AgHgAlTe3 (Cm)

This crystal was derived from AgCdAlTe3 (Cm; itself a constructed crystal) by replacing Cd by Hg.

How was it computed?
Structure relaxed by HSE06 in our DFT code. Also run on that structure: PBEsol+SOC (VASP). Relaxed separately: r2SCAN (our DFT code).

Computing times, on virtual CPUs of a shared AMD EPYC server
Method | k-points | One run
HSE06 (our DFT code) | 4×3×4 | 67 s on 2 CPUs
r2SCAN (our DFT code) | 6×5×6 | 2.2 min on 1 CPU
PBEsol+SOC (VASP) | 6×5×6 | not given
r2SCAN+rVV10 (our DFT code) | 6×5×6 | 80 s on 1 CPU
TM (VASP) | 6×5×6 | not given
r2SCAN0 (VASP) | 3×3×3 | not given
One run is the wall time to compute the 6-atom cell from scratch, at fixed geometry with those k-points, plus any analysis of its bands, orbitals and charges, which differs between methods. Semilocal runs correct the energies, forces and stresses of HSE06 (our DFT code) for a coarse k-mesh, and a single run's time leaves them out.

The HSE06 k-mesh is coarse, which can put its gap about 0.05 eV off.

What does the calculation predict?
Method | Band gap (eV) | Formation energy (eV/atom) | Volume per atom (Å³) | Harmonic-mean electron mass (m_e)
HSE06 | 0.91 | −0.406 | 32.35 | n/a
r2SCAN | 0.50 | −0.340 | 32.32 | 0.080
PBEsol+SOC | 0.00 | n/a | n/a | n/a

In HSE06 the gap is direct. r2SCAN0 typically makes a semiconductor's gap 0.7 eV too wide. The hybrid r2SCAN0 in the program VASP disagrees on the band gap, giving 1.77 eV. The machine-learned potential PET-OMat-S+D3(BJ) disagrees on the formation energy, giving −0.190 eV/atom.

What is known of its stability?
At 0 K, HSE06 finds no imaginary vibration at the zone centre.

Where are the atoms?
The crystal is monoclinic (Cm). Its primitive cell in POSCAR format:
AgHgAlTe3
1.0
0 4.457 0
-2.7773 0 5.8529
7.4598 -2.2285 -0.0413
Al Ag Hg Te
1 1 1 3
Direct
0.3404 0.3598 0.6807
0.0003 0.0036 0.0006
0.6694 0.6746 0.3387
0.8388 0.12 0.6775
0.4975 0.7458 0.9949
0.1767 0.4143 0.3535

Al has 4 Te at 2.58 to 2.71 Å; Ag has 4 Te at 2.77 to 2.82 Å; Hg has 4 Te at 2.80 to 2.90 Å.